Relaxed point defects in CuAlO2 (R-3m)

Each is one defect in a periodic cell, named by the atoms that it adds and removes. Nearby atoms may have rearranged, and its site needn't be the most stable one. Unless it was free, the lattice is the bulk crystal's, which may come from another functional.

One interstitial Ag atom (AgAl38Cu38O76, atomic moments summing to 0.8 μB), relaxed in r2SCAN:
153
Lattice="-9.9572 -7.3913 0 1.4225 -12.3188 0 -1.4225 -5.7488 11.2953" pbc="T T T"
Cu -8.523 -19.702 0.009
Cu -2.844 -14.781 0.007
Cu -4.279 -12.317 0.001
Cu -1.423 -12.318 0.011
Cu -8.537 -9.856 0.001
Cu 0.003 -9.856 0.001
Cu -1.421 -2.463 0.009
O -5.707 -9.872 1.85
O -2.834 -9.869 1.849
O -1.398 -7.398 1.844
O -2.836 -4.904 1.85
O -8.539 -19.71 1.868
O -7.115 -17.246 1.857
O -4.27 -17.232 1.852
O -8.523 -14.788 1.857
O -5.687 -14.781 1.859
O -2.842 -14.777 1.868
O -7.116 -12.324 1.857
O -4.266 -12.328 1.86
O -1.418 -12.32 1.868
O -8.539 -9.856 1.863
O 0.007 -9.861 1.862
O -7.13 -7.396 1.854
O -4.277 -7.395 1.861
O 0.008 -4.924 1.856
O -1.418 -2.451 1.866
Al -8.537 -18.067 2.819
Al -5.696 -18.063 2.798
Al -7.111 -15.605 2.814
Al -4.263 -15.603 2.823
Al -8.53 -13.141 2.812
Al -5.69 -13.146 2.813
Al -2.841 -13.144 2.82
Al 0.001 -13.138 2.826
Al -9.954 -10.671 2.816
Al -7.117 -10.68 2.819
Al -4.268 -10.687 2.797
Al -1.42 -10.676 2.822
Al -8.537 -8.214 2.823
Al -5.698 -8.22 2.815
Al -2.837 -8.216 2.806
Al 0.004 -8.216 2.818
Al -4.263 -5.742 2.811
Al -1.412 -5.744 2.799
Al -2.841 -3.28 2.822
O -4.274 -9.08 3.748
O -2.813 -6.553 3.721
O -7.128 -18.888 3.782
O -8.531 -16.426 3.784
O -5.697 -16.413 3.782
O -2.842 -16.425 3.779
O -7.11 -13.965 3.782
O -4.267 -13.963 3.785
O -1.42 -13.959 3.79
O -8.533 -11.499 3.785
O -5.703 -11.519 3.776
O -2.837 -11.512 3.78
O 0 -11.496 3.789
O -9.954 -9.029 3.791
O -7.114 -9.037 3.784
O -1.42 -9.034 3.777
O -5.731 -6.553 3.759
O 0.03 -6.575 3.773
O -1.406 -4.08 3.777
Cu -8.526 -21.34 5.65
Cu -7.239 -18.892 5.646
Cu -2.816 -16.481 5.649
Cu -8.544 -16.424 5.646
Cu -5.738 -16.333 5.645
Cu -9.795 -13.986 5.646
Cu -7.11 -13.969 5.643
Cu -4.26 -13.976 5.644
Cu -1.417 -13.967 5.648
Cu -5.774 -11.629 5.641
Cu -2.777 -11.594 5.644
Cu -8.532 -11.493 5.646
Cu -0.01 -11.491 5.648
Cu -1.461 -8.99 5.65
Ag -4.135 -7.37 5.608
Cu -1.347 -3.933 5.649
Cu -4.817 -18.611 5.652
Cu -4.328 -9.712 5.653
Cu -7.079 -9.025 5.65
Cu -2.159 -6.141 5.666
O -8.53 -21.346 7.509
O -9.962 -18.89 7.506
O -7.134 -18.886 7.51
O -4.312 -18.868 7.538
O -8.541 -16.424 7.506
O -5.703 -16.413 7.508
O -2.842 -16.43 7.519
O 0.02 -16.398 7.522
O -9.931 -13.961 7.518
O -7.111 -13.964 7.503
O -4.266 -13.97 7.502
O -1.417 -13.967 7.507
O -8.528 -11.494 7.507
O -5.699 -11.521 7.507
O -2.836 -11.518 7.508
O -4.272 -9.079 7.546
O -7.109 -9.03 7.517
O -1.426 -9.032 7.521
O -2.812 -6.551 7.578
Al -8.541 -19.707 8.476
Al -5.696 -19.706 8.486
Al -9.965 -17.245 8.469
Al -7.123 -17.242 8.473
Al -4.272 -17.245 8.482
Al -1.417 -17.246 8.491
Al -8.532 -14.782 8.479
Al -5.691 -14.782 8.473
Al -2.843 -14.791 8.466
Al 0.006 -14.777 8.481
Al -9.946 -12.313 8.477
Al -7.11 -12.323 8.476
Al -4.267 -12.332 8.47
Al -1.422 -12.327 8.474
Al -5.688 -9.862 8.485
Al -2.847 -9.863 8.483
Al -8.528 -9.85 8.469
Al -4.267 -7.391 8.502
Al -1.42 -7.388 8.491
O -8.52 -22.984 9.433
O -9.956 -20.53 9.432
O -7.116 -20.527 9.431
O -8.546 -18.065 9.431
O -5.716 -18.053 9.441
O -9.953 -15.606 9.435
O -7.117 -15.601 9.43
O -4.272 -15.603 9.428
O -1.418 -15.601 9.435
O -5.69 -13.15 9.43
O -2.843 -13.153 9.424
O -8.522 -13.135 9.433
O -7.111 -10.679 9.428
O -4.268 -10.709 9.437
O -1.423 -10.686 9.43
O -5.696 -8.213 9.444
O -2.855 -18.062 9.453
O -2.844 -8.224 9.452
O -1.392 -5.731 9.45
Cu -8.528 -22.99 11.291
Cu -9.952 -20.533 11.293
Cu -7.109 -20.53 11.293
Cu -8.542 -18.068 11.292
Cu -7.123 -15.605 11.289
Cu -4.262 -15.607 11.288
Cu -2.837 -13.151 11.284
Cu -8.536 -13.143 11.292
Cu -5.693 -13.146 11.293
Cu -7.107 -10.67 11.29
Cu -4.266 -10.684 11.292
Cu -1.422 -10.678 11.291

One interstitial P atom (Al20Cu20O40P, charge -1), loosely relaxed in r2SCAN:
81
Lattice="0 9.8551 0 7.1123 4.1063 -5.6476 -7.1123 4.1063 -5.6476" pbc="T T T"
P 0.187 17.716 -11.029
O 1.451 10.633 -9.395
O 0.026 13.106 -9.399
O -1.399 15.553 -9.355
O 0.065 8.099 -9.295
O -1.401 10.662 -9.331
O 1.465 15.544 -9.339
Al 2.872 9.814 -8.455
Al 1.456 12.277 -8.46
Al -1.415 7.319 -8.394
Al 1.493 7.318 -8.356
Al -2.811 9.816 -8.445
Al 0.03 9.834 -8.442
Al -1.394 12.289 -8.407
Al -2.82 14.744 -8.434
Al 0.032 14.735 -8.428
Al 2.879 14.724 -8.446
O -2.838 6.525 -7.47
O 2.915 6.512 -7.456
O -4.235 9 -7.493
O -1.384 8.985 -7.5
O 1.454 9.003 -7.478
O 4.303 9.024 -7.476
O -2.839 11.479 -7.482
O 0.048 11.47 -7.487
O 2.881 11.462 -7.499
O -4.243 13.938 -7.535
O -1.394 13.915 -7.465
O 1.462 13.899 -7.476
O 4.312 13.916 -7.55
O 0.034 6.506 -7.436
Cu 6.427 5.429 -6.19
Cu -1.426 8.956 -5.673
Cu 0.054 11.512 -5.658
Cu -1.434 4.082 -5.614
Cu -5.632 6.492 -5.638
Cu -2.879 6.492 -5.618
Cu 0.023 6.483 -5.605
Cu 2.896 6.488 -5.61
Cu -4.277 8.996 -5.632
Cu 1.482 9.002 -5.65
Cu -7.067 9.055 -5.621
Cu 4.267 9.285 -5.624
Cu -2.908 11.499 -5.639
Cu 2.917 11.527 -5.644
Cu -5.733 11.554 -5.618
Cu 5.826 11.658 -5.625
Cu -4.518 13.91 -5.625
Cu 1.489 13.924 -5.626
Cu 4.389 13.908 -5.638
Cu 5.337 7.221 -5.472
O -1.432 8.956 -3.851
O -1.399 4.099 -3.762
O 1.459 4.095 -3.772
O -2.83 6.519 -3.768
O 0.031 6.516 -3.771
O 2.893 6.524 -3.765
O -4.254 8.985 -3.773
O 1.495 8.969 -3.831
O 4.308 9.011 -3.763
O -2.838 11.47 -3.791
O 0.031 11.508 -3.831
O 2.888 11.477 -3.791
O -4.233 4.059 -3.705
O 4.304 4.055 -3.739
Al -1.4 10.611 -2.968
Al 0.035 8.163 -2.863
Al 1.464 10.637 -2.873
Al -2.813 3.261 -2.816
Al 0.04 3.274 -2.837
Al 2.875 3.255 -2.812
Al -1.395 5.727 -2.794
Al 1.462 5.722 -2.795
Al -2.817 8.163 -2.824
Al 2.872 8.183 -2.81
O 0.036 9.803 -2.078
O 1.454 2.435 -1.891
O -1.388 2.463 -1.908
O 1.457 7.348 -1.887
O -1.394 7.363 -1.888
O 0.035 4.9 -1.842

One interstitial P atom (Al20Cu20O40P, charge +1, atomic moments summing to 1.7 μB), loosely relaxed in r2SCAN:
81
Lattice="0 9.8551 0 7.1123 4.1063 -5.6476 -7.1123 4.1063 -5.6476" pbc="T T T"
Cu -0.013 13.12 -11.271
O -0.026 8.232 -9.448
O -1.46 10.682 -9.427
O 1.377 10.678 -9.407
O -0.046 13.145 -9.421
O -1.479 15.621 -9.41
O 1.395 15.603 -9.448
Al -1.427 7.418 -8.496
Al 1.396 7.398 -8.499
Al -2.879 9.859 -8.469
Al -0.037 9.866 -8.47
Al 1.378 12.323 -8.469
Al -2.896 14.747 -8.536
Al -0.039 14.788 -8.472
Al 2.807 14.78 -8.487
Al 2.791 9.855 -8.403
Al -1.459 12.321 -8.447
O -2.982 6.565 -7.582
O -0.015 6.577 -7.549
O 2.812 6.56 -7.511
O -4.304 9.02 -7.542
O -1.464 9.035 -7.512
O 1.37 9.029 -7.495
O -2.884 11.497 -7.497
O -0.051 11.507 -7.5
O 2.762 11.518 -7.462
O -4.309 13.968 -7.539
O -1.476 13.987 -7.507
O 1.382 13.972 -7.519
O 4.232 13.979 -7.497
O 4.208 8.986 -7.431
P -3.357 6.503 -5.947
Cu 7.088 4.139 -5.652
Cu -4.239 4.251 -5.652
Cu 0.536 6.501 -5.73
Cu -5.708 6.589 -5.661
Cu -4.221 8.854 -5.653
Cu 1.381 13.941 -5.671
Cu 4.255 4.131 -5.648
Cu -1.499 4.227 -5.629
Cu 2.952 6.566 -5.649
Cu 5.69 6.574 -5.641
Cu 1.376 9.033 -5.639
Cu 4.219 8.982 -5.606
Cu -1.446 9.174 -5.642
Cu -5.704 11.51 -5.646
Cu -2.882 11.503 -5.642
Cu -0.066 11.506 -5.649
Cu 2.762 11.5 -5.643
Cu 5.685 11.54 -5.607
Cu -1.543 6.845 -5.022
O -4.297 4.122 -3.763
O 1.347 4.138 -3.82
O 4.239 4.104 -3.796
O -0.016 6.598 -3.765
O 2.817 6.574 -3.786
O -4.292 9.02 -3.767
O -1.459 9.026 -3.758
O 1.38 9.033 -3.782
O 4.232 9.013 -3.774
O -2.88 11.501 -3.786
O -0.06 11.501 -3.799
O 2.791 11.495 -3.817
O -1.473 4.142 -3.743
O -2.881 6.572 -3.562
Al 2.754 3.315 -2.942
Al -2.888 3.283 -2.817
Al -0.058 3.289 -2.836
Al 1.394 5.758 -2.803
Al -0.017 8.236 -2.778
Al 2.807 8.211 -2.813
Al -1.463 10.686 -2.817
Al 1.375 10.685 -2.841
Al -2.898 8.225 -2.734
Al -1.478 5.724 -2.645
O -1.458 2.465 -1.857
O 1.364 2.481 -1.921
O -0.027 9.88 -1.859
O -0.014 4.926 -1.832
O -1.414 7.416 -1.798
O 1.405 7.395 -1.849

One interstitial P atom (Al20Cu20O40P, charge +3), loosely relaxed in r2SCAN:
81
Lattice="0 9.8551 0 7.1123 4.1063 -5.6476 -7.1123 4.1063 -5.6476" pbc="T T T"
Cu -0.021 13.146 -11.26
P -0.263 17.495 -10.945
O -0.064 8.08 -9.399
O -1.42 10.657 -9.425
O 1.415 10.683 -9.393
O -0.004 13.144 -9.407
O -1.446 15.584 -9.356
O 1.41 15.6 -9.388
Al 2.838 9.842 -8.452
Al -1.432 12.321 -8.451
Al 1.459 7.337 -8.362
Al -2.846 9.845 -8.446
Al -0.011 9.901 -8.415
Al 1.422 12.329 -8.425
Al -2.865 14.748 -8.422
Al -0.009 14.757 -8.412
Al 2.855 14.764 -8.425
Al -1.485 7.338 -8.293
O 2.869 6.545 -7.458
O -4.256 9.022 -7.465
O -1.407 9.023 -7.492
O 1.382 9.008 -7.533
O 4.249 9.012 -7.478
O -2.845 11.486 -7.489
O -0.01 11.512 -7.49
O 2.843 11.49 -7.483
O -1.441 13.944 -7.463
O 4.302 13.949 -7.477
O -4.313 13.951 -7.509
O 1.43 13.963 -7.465
O -2.899 6.535 -7.441
O -0.006 6.551 -7.444
Cu 1.415 8.974 -5.679
Cu -0.013 11.553 -5.652
Cu -4.294 4.113 -5.636
Cu -1.437 4.091 -5.61
Cu 1.434 4.1 -5.608
Cu 4.401 4.078 -5.606
Cu -2.835 6.543 -5.592
Cu 0.011 6.523 -5.594
Cu 2.852 6.534 -5.602
Cu 5.625 6.623 -5.633
Cu -5.417 6.983 -5.552
Cu -1.414 9.03 -5.64
Cu 4.241 9.025 -5.624
Cu -4.21 9.127 -5.61
Cu 5.619 11.426 -5.592
Cu -2.846 11.508 -5.636
Cu 2.848 11.491 -5.641
Cu -5.741 11.589 -5.606
O -4.304 4.079 -3.769
O -1.439 4.098 -3.755
O -2.857 6.547 -3.751
O 2.842 6.54 -3.751
O -4.266 9.038 -3.753
O -1.449 8.993 -3.801
O 1.445 8.969 -3.84
O 4.262 9.021 -3.769
O -2.864 11.489 -3.779
O 0.005 11.528 -3.814
O 2.859 11.499 -3.786
O 1.431 4.096 -3.748
O 4.286 4.076 -3.74
O -0.006 6.533 -3.748
Al 1.44 10.628 -2.998
Al -0.005 8.174 -2.864
Al -1.439 10.661 -2.892
Al -2.85 3.274 -2.81
Al -0.011 3.294 -2.823
Al 2.835 3.275 -2.805
Al -1.434 5.732 -2.785
Al 1.419 5.733 -2.778
Al -2.846 8.192 -2.796
Al 2.843 8.187 -2.807
O 0.005 9.846 -2.034
O -1.412 2.438 -1.847
O 1.402 2.463 -1.817
O -0.007 4.913 -1.819
O -1.423 7.376 -1.828
O 1.415 7.397 -1.828
Cu 0.479 1.138 -0.591

One interstitial P atom (Al20Cu20O40P, atomic moments summing to 0.8 μB), loosely relaxed in r2SCAN:
81
Lattice="0 9.8551 0 7.1123 4.1063 -5.6476 -7.1123 4.1063 -5.6476" pbc="T T T"
Cu -0.001 13.108 -11.276
O 1.399 15.595 -9.452
O -0.034 8.234 -9.447
O -1.467 10.69 -9.429
O 1.363 10.676 -9.39
O -0.047 13.145 -9.425
O -1.481 15.619 -9.421
Al -1.434 7.414 -8.484
Al 1.391 7.394 -8.504
Al -2.881 9.861 -8.471
Al -0.045 9.868 -8.471
Al 1.371 12.319 -8.469
Al -2.9 14.754 -8.531
Al -0.044 14.789 -8.479
Al 2.804 14.774 -8.488
Al 2.78 9.853 -8.398
Al -1.464 12.326 -8.448
O -2.973 6.57 -7.606
O -0.008 6.574 -7.573
O 2.812 6.552 -7.511
O -4.306 9.023 -7.546
O -1.465 9.046 -7.524
O 1.362 9.025 -7.49
O -2.889 11.501 -7.5
O -0.062 11.512 -7.5
O 2.747 11.526 -7.451
O -4.313 13.968 -7.546
O -1.478 13.986 -7.518
O 1.375 13.97 -7.523
O 4.225 13.973 -7.496
O 4.205 8.976 -7.425
P -3.274 6.517 -5.922
Cu 0.598 6.474 -5.747
Cu -5.657 6.58 -5.655
Cu -4.198 8.828 -5.653
Cu 1.368 13.93 -5.672
Cu 4.252 4.132 -5.648
Cu 7.098 4.155 -5.65
Cu -4.231 4.287 -5.648
Cu -1.512 4.27 -5.63
Cu 2.978 6.562 -5.648
Cu 5.707 6.576 -5.644
Cu 1.356 9.026 -5.635
Cu 4.219 8.973 -5.604
Cu -1.461 9.186 -5.642
Cu -5.696 11.511 -5.648
Cu -2.878 11.51 -5.642
Cu -0.083 11.498 -5.648
Cu 2.744 11.504 -5.638
Cu 5.683 11.539 -5.612
Cu -1.46 6.867 -5.041
O -4.306 4.116 -3.751
O 1.347 4.138 -3.819
O 4.233 4.109 -3.8
O 2.817 6.577 -3.784
O -4.296 9.017 -3.762
O 1.374 9.034 -3.779
O 4.228 9.017 -3.775
O -2.884 11.497 -3.783
O -0.065 11.498 -3.798
O 2.783 11.493 -3.818
O -1.478 4.134 -3.735
O -0.01 6.6 -3.748
O -1.462 9.033 -3.744
O -2.91 6.56 -3.543
Al 2.753 3.31 -2.929
Al -2.893 3.28 -2.818
Al -0.062 3.287 -2.834
Al 1.39 5.758 -2.803
Al -0.022 8.236 -2.776
Al 2.803 8.217 -2.811
Al -1.466 10.682 -2.816
Al 1.371 10.688 -2.835
Al -1.491 5.725 -2.662
Al -2.905 8.214 -2.741
O -1.464 2.458 -1.86
O 1.355 2.482 -1.929
O -0.029 9.879 -1.855
O -0.021 4.926 -1.837
O -1.42 7.414 -1.799
O 1.404 7.396 -1.85

One interstitial P atom (Al20Cu20O40P, charge +2, atomic moments summing to 0.8 μB), loosely relaxed in r2SCAN:
81
Lattice="0 9.8551 0 7.1123 4.1063 -5.6476 -7.1123 4.1063 -5.6476" pbc="T T T"
Cu -0.022 13.151 -11.258
P -0.21 17.526 -10.949
O -0.063 8.085 -9.363
O -1.42 10.651 -9.423
O 1.418 10.682 -9.387
O -0.007 13.137 -9.402
O 1.41 15.59 -9.373
O -1.448 15.573 -9.344
Al 2.837 9.84 -8.451
Al 1.453 7.34 -8.366
Al -2.85 9.84 -8.448
Al -0.01 9.888 -8.42
Al -1.434 12.311 -8.45
Al 1.42 12.32 -8.422
Al -2.864 14.747 -8.423
Al -0.013 14.754 -8.41
Al 2.851 14.76 -8.424
Al -1.484 7.338 -8.307
O 2.868 6.545 -7.461
O -4.264 9.027 -7.464
O -1.412 9.025 -7.49
O 1.387 9.009 -7.524
O 4.25 9.014 -7.478
O -2.848 11.482 -7.491
O -0.014 11.502 -7.491
O 2.845 11.489 -7.482
O -4.31 13.948 -7.522
O -1.442 13.932 -7.462
O 4.292 13.949 -7.49
O 1.425 13.952 -7.465
O -2.897 6.535 -7.441
O -0.007 6.545 -7.439
Cu 1.417 8.977 -5.676
Cu -0.012 11.543 -5.652
Cu -4.32 4.106 -5.637
Cu -1.44 4.085 -5.61
Cu 1.427 4.097 -5.608
Cu -2.839 6.535 -5.594
Cu 0.004 6.521 -5.593
Cu 2.857 6.533 -5.605
Cu 5.625 6.611 -5.635
Cu -1.421 9.026 -5.643
Cu 4.249 9.033 -5.623
Cu -4.213 9.142 -5.61
Cu -2.857 11.512 -5.636
Cu 2.861 11.499 -5.64
Cu 5.647 11.458 -5.593
Cu -5.748 11.593 -5.603
Cu 4.439 13.926 -5.609
Cu -5.404 7.009 -5.548
O -4.299 4.08 -3.759
O -1.439 4.101 -3.755
O -2.858 6.546 -3.751
O 2.843 6.538 -3.755
O -4.273 9.033 -3.755
O -1.456 8.988 -3.809
O 1.445 8.966 -3.841
O 4.263 9.015 -3.766
O -2.866 11.493 -3.777
O 0.003 11.532 -3.813
O 2.855 11.499 -3.785
O 1.427 4.101 -3.748
O 4.275 4.077 -3.729
O -0.005 6.533 -3.75
Al 1.435 10.625 -2.995
Al -0.009 8.177 -2.86
Al -1.443 10.656 -2.892
Al -2.852 3.276 -2.81
Al -0.012 3.297 -2.824
Al 2.836 3.277 -2.806
Al -1.434 5.734 -2.784
Al 1.418 5.737 -2.779
Al -2.847 8.193 -2.797
Al 2.84 8.183 -2.808
O -0.004 9.847 -2.048
O -1.414 2.439 -1.852
O 1.404 2.473 -1.828
O -0.008 4.915 -1.819
O -1.427 7.373 -1.84
O 1.412 7.393 -1.835
Cu 0.506 1.164 -0.595

One interstitial Co atom (Al20CoCu20O40, charge +3, atomic moments summing to 4.1 μB), loosely relaxed in r2SCAN:
81
Lattice="0 9.8551 0 7.1123 4.1063 -5.6476 -7.1123 4.1063 -5.6476" pbc="T T T"
O 1.435 10.686 -9.465
O -0.006 8.217 -9.439
O -1.423 10.67 -9.438
O 0.009 13.133 -9.43
O -1.416 15.597 -9.439
O 1.422 15.607 -9.437
Al -1.427 7.389 -8.479
Al 1.417 7.396 -8.48
Al -2.85 9.852 -8.476
Al -1.429 12.317 -8.48
Al -2.849 14.773 -8.482
Al -0.004 14.786 -8.473
Al -0.029 9.841 -8.445
Al 2.844 9.815 -8.405
Al 1.385 12.34 -8.405
Al 2.84 14.812 -8.448
O -2.824 6.55 -7.514
O 0.009 6.573 -7.504
O 2.841 6.589 -7.502
O -1.436 9.026 -7.495
O 1.408 9.043 -7.502
O 4.277 9.038 -7.499
O -4.273 9.058 -7.511
O -2.842 11.5 -7.504
O -0.002 11.483 -7.503
O 2.843 11.498 -7.52
O -1.411 13.949 -7.504
O -4.269 13.962 -7.503
O 1.431 13.973 -7.496
O 4.251 13.975 -7.496
Cu -6.089 6.346 -5.702
Cu -2.382 6.261 -5.724
Cu -4.304 9.562 -5.715
Cu -4.26 4.125 -5.646
Cu 1.445 4.102 -5.634
Cu 4.24 4.106 -5.634
Cu 0.091 6.574 -5.648
Cu 2.849 6.589 -5.646
Cu 5.616 6.563 -5.648
Cu -7.099 9.029 -5.642
Cu -1.458 9.016 -5.638
Cu 1.413 9.042 -5.642
Cu 4.267 9.037 -5.641
Cu 0.001 11.476 -5.644
Cu 2.843 11.503 -5.641
Cu 5.691 11.477 -5.639
Cu -5.742 11.577 -5.647
Cu -2.805 11.562 -5.648
Cu -1.36 13.872 -5.648
Cu 7.055 13.908 -5.649
Co -4.211 7.408 -5.006
O -4.268 4.118 -3.783
O -1.419 4.102 -3.79
O 1.426 4.099 -3.78
O 4.259 4.101 -3.781
O -2.847 6.561 -3.812
O -0.002 6.565 -3.791
O 2.844 6.578 -3.795
O -4.278 9.029 -3.81
O -1.445 9.02 -3.777
O 1.417 9.031 -3.791
O 4.266 9.03 -3.79
O -2.854 11.496 -3.79
O -0.01 11.487 -3.793
O 2.841 11.497 -3.785
Al -2.844 3.285 -2.831
Al 0 3.278 -2.832
Al 2.844 3.279 -2.801
Al -1.397 5.731 -2.798
Al 1.422 5.748 -2.832
Al 0.003 8.211 -2.831
Al 2.841 8.215 -2.817
Al -1.424 10.68 -2.828
Al 1.42 10.667 -2.832
Al -2.811 8.235 -2.735
O 1.398 2.446 -1.862
O -1.435 2.463 -1.857
O 0.007 4.92 -1.852
O -1.421 7.375 -1.85
O 1.414 7.397 -1.856
O -0.017 9.846 -1.857

One interstitial Co atom (Al20CoCu20O40, charge +1, atomic moments summing to 2 μB), loosely relaxed in r2SCAN:
81
Lattice="0 9.8551 0 7.1123 4.1063 -5.6476 -7.1123 4.1063 -5.6476" pbc="T T T"
O -0.006 8.209 -9.433
O -1.428 10.673 -9.43
O 1.409 10.666 -9.423
O 0.011 13.131 -9.426
O -1.41 15.595 -9.437
O 1.424 15.606 -9.431
Al -1.424 7.388 -8.478
Al 1.42 7.392 -8.473
Al -2.849 9.855 -8.478
Al -1.426 12.32 -8.478
Al -2.843 14.778 -8.482
Al 0.001 14.782 -8.472
Al 2.844 14.796 -8.45
Al -0.017 9.844 -8.446
Al 2.844 9.831 -8.427
Al 1.401 12.329 -8.424
O -2.817 6.552 -7.521
O 0.01 6.569 -7.508
O 2.845 6.579 -7.508
O -1.432 9.028 -7.503
O 1.414 9.03 -7.5
O 4.275 9.031 -7.502
O -4.267 9.063 -7.519
O -2.84 11.506 -7.507
O -0.009 11.49 -7.502
O 2.845 11.496 -7.515
O -4.266 13.967 -7.508
O -1.411 13.953 -7.509
O 1.426 13.97 -7.498
O 4.266 13.969 -7.501
Cu -6.172 6.294 -5.699
Cu -2.392 6.307 -5.697
Cu -4.261 9.565 -5.695
Cu 1.442 4.104 -5.634
Cu 4.25 4.102 -5.638
Cu -4.266 4.152 -5.646
Cu 0.089 6.571 -5.646
Cu 2.846 6.585 -5.647
Cu 5.59 6.574 -5.645
Cu -7.075 9.011 -5.641
Cu -1.463 9.01 -5.641
Cu 1.418 9.033 -5.641
Cu 4.262 9.034 -5.642
Cu -0.004 11.481 -5.643
Cu 2.848 11.504 -5.642
Cu 5.697 11.484 -5.644
Cu -5.734 11.568 -5.646
Cu -2.796 11.57 -5.646
Cu -1.364 13.892 -5.646
Cu 7.05 13.883 -5.648
Co -4.291 7.385 -5.108
O -4.269 4.115 -3.78
O -1.419 4.103 -3.783
O 1.426 4.103 -3.776
O 4.262 4.102 -3.779
O -2.838 6.563 -3.781
O 0.003 6.566 -3.783
O 2.844 6.583 -3.789
O -4.267 9.041 -3.778
O -1.434 9.026 -3.777
O 1.42 9.035 -3.784
O 4.267 9.035 -3.785
O -2.849 11.501 -3.784
O -0.012 11.488 -3.789
O 2.845 11.5 -3.782
Al -2.845 3.286 -2.826
Al 0.002 3.281 -2.83
Al 2.846 3.281 -2.794
Al -1.407 5.74 -2.8
Al 1.425 5.75 -2.829
Al -2.825 8.222 -2.779
Al 0.003 8.212 -2.83
Al 2.845 8.217 -2.819
Al -1.424 10.677 -2.824
Al 1.422 10.673 -2.834
O 1.398 2.445 -1.872
O -1.433 2.464 -1.86
O 0.01 4.922 -1.856
O -1.415 7.384 -1.855
O 1.419 7.401 -1.859
O -0.009 9.846 -1.862

One interstitial Co atom (Al20CoCu20O40, charge -1, atomic moments summing to 2 μB), loosely relaxed in r2SCAN:
81
Lattice="0 9.8551 0 7.1123 4.1063 -5.6476 -7.1123 4.1063 -5.6476" pbc="T T T"
Cu 0.003 8.24 -11.292
O -0.002 8.207 -9.435
O -1.429 10.676 -9.438
O 1.402 10.659 -9.386
O 0 13.122 -9.415
O -1.408 15.579 -9.44
O 1.408 15.613 -9.415
Al -1.435 7.388 -8.486
Al 1.41 7.386 -8.463
Al -2.856 9.848 -8.492
Al -0.018 9.842 -8.457
Al -1.431 12.31 -8.483
Al -2.854 14.773 -8.497
Al -0.008 14.774 -8.466
Al 2.833 14.778 -8.458
Al 2.834 9.837 -8.431
Al 1.405 12.31 -8.427
O -2.842 6.545 -7.597
O -4.292 9.044 -7.622
O -0.009 6.571 -7.517
O 2.833 6.564 -7.508
O -1.43 9.032 -7.541
O 1.407 9.017 -7.496
O 4.268 9.003 -7.492
O -2.848 11.502 -7.527
O -0.023 11.486 -7.495
O 2.822 11.476 -7.454
O -1.426 13.936 -7.516
O -4.271 13.956 -7.517
O 1.396 13.973 -7.492
O 4.268 13.979 -7.477
Cu -2.407 6.041 -5.772
Cu -4.506 9.713 -5.805
Cu 2.84 6.592 -5.654
Cu 4.27 4.132 -5.639
Cu -4.25 4.151 -5.641
Cu -5.754 6.542 -5.645
Cu 0.009 6.588 -5.647
Cu 5.702 6.568 -5.648
Cu -7.04 9.026 -5.644
Cu -1.578 8.956 -5.641
Cu 1.393 9.023 -5.64
Cu 4.262 9.011 -5.642
Cu -0.031 11.449 -5.638
Cu -2.826 11.493 -5.644
Cu 2.802 11.46 -5.619
Cu 5.719 11.467 -5.634
Cu -5.791 11.659 -5.639
Cu -1.362 13.787 -5.643
Cu 1.386 13.951 -5.646
Co -3.712 7.739 -5.138
O -4.279 4.099 -3.763
O -1.43 4.076 -3.772
O 1.392 4.087 -3.805
O 4.266 4.1 -3.809
O -0.013 6.572 -3.777
O 2.832 6.599 -3.806
O 1.408 9.036 -3.783
O 4.261 9.03 -3.788
O -2.851 11.494 -3.763
O -0.022 11.476 -3.782
O 2.82 11.483 -3.785
O -2.862 6.552 -3.687
O -4.286 9.015 -3.668
O -1.432 9.027 -3.727
Al 1.409 5.746 -2.863
Al -2.854 3.273 -2.813
Al -0.005 3.272 -2.821
Al 2.836 3.279 -2.82
Al -1.426 5.734 -2.805
Al -0.008 8.215 -2.824
Al 2.836 8.216 -2.825
Al -1.429 10.67 -2.815
Al 1.413 10.671 -2.82
Al -2.84 8.212 -2.708
O 1.399 2.45 -1.887
O -1.425 2.456 -1.857
O -0.002 4.92 -1.873
O 1.409 7.41 -1.87
O 0.002 9.858 -1.852
O -1.406 7.38 -1.83
